Relaxed crystal structures

Tb2MnN3 (Immm), relaxed in r2SCAN:
{"group": "Immm", "cell": {"a": 3.344, "b": 3.755, "c": 12.424}, "sites": [["Tb", "4i", 0, 0, 0.3487], ["Mn", "2a", 0, 0, 0], ["N", "2d", 0.5, 0, 0.5], ["N", "4i", 0, 0, 0.1617]]}

TbN (Fm-3m), relaxed in r2SCAN:
{"group": "Fm-3m", "cell": {"a": 4.929}, "sites": [["Tb", "4a", 0, 0, 0], ["N", "4b", 0.5, 0.5, 0.5]]}

TbMn2Si2 (I4/mmm), relaxed in PBEsol:
{"group": "I4/mmm", "cell": {"a": 3.852, "c": 10.25}, "sites": [["Tb", "2a", 0, 0, 0], ["Mn", "4d", 0, 0.5, 0.25], ["Si", "4e", 0, 0, 0.3794]]}

TbMnO3 (Cmcm), relaxed in r2SCAN:
{"group": "Cmcm", "cell": {"a": 3.16, "b": 9.941, "c": 7.012}, "sites": [["Tb", "4c", 0, 0.2555, 0.25], ["Mn", "4a", 0, 0, 0], ["O", "4c", 0, 0.9279, 0.25], ["O", "8f", 0, 0.6382, 0.4446]]}

LiTbMnN2 (P3m1), relaxed in r2SCAN:
{"group": "P3m1", "cell": {"a": 3.472, "c": 5.716}, "sites": [["Tb", "1a", 0, 0, 0], ["N", "1b", "1/3", "2/3", 0.2267], ["Mn", "1b", "1/3", "2/3", 0.5938], ["N", "1c", "2/3", "1/3", 0.7299], ["Li", "1c", "2/3", "1/3", 0.3469]]}

TbMnN2 (P4/mmm), relaxed in r2SCAN:
{"group": "P4/mmm", "cell": {"a": 3.859, "c": 3.228}, "sites": [["Tb", "1d", 0.5, 0.5, 0.5], ["Mn", "1a", 0, 0, 0], ["N", "2f", 0, 0.5, 0]]}

TbFeN2 (P4/mmm), relaxed in r2SCAN:
{"group": "P4/mmm", "cell": {"a": 3.774, "c": 3.305}, "sites": [["Tb", "1d", 0.5, 0.5, 0.5], ["Fe", "1a", 0, 0, 0], ["N", "2f", 0, 0.5, 0]]}

TbCoN2 (P4/mmm), relaxed in r2SCAN:
{"group": "P4/mmm", "cell": {"a": 3.734, "c": 3.327}, "sites": [["Tb", "1d", 0.5, 0.5, 0.5], ["Co", "1a", 0, 0, 0], ["N", "2f", 0, 0.5, 0]]}

Tb2FeN3 (Immm), relaxed in r2SCAN:
{"group": "Immm", "cell": {"a": 3.409, "b": 3.666, "c": 12.257}, "sites": [["Tb", "4i", 0, 0, 0.3508], ["Fe", "2a", 0, 0, 0], ["N", "2d", 0.5, 0, 0.5], ["N", "4i", 0, 0, 0.1606]]}

Tb3Fe2N5 (Immm), relaxed in r2SCAN:
{"group": "Immm", "cell": {"a": 3.361, "b": 3.704, "c": 19.859}, "sites": [["Tb", "2c", 0.5, 0.5, 0], ["Tb", "4i", 0, 0, 0.3126], ["Fe", "4i", 0, 0, 0.0968], ["N", "2a", 0, 0, 0], ["N", "4j", 0.5, 0, 0.4034], ["N", "4i", 0, 0, 0.1945]]}
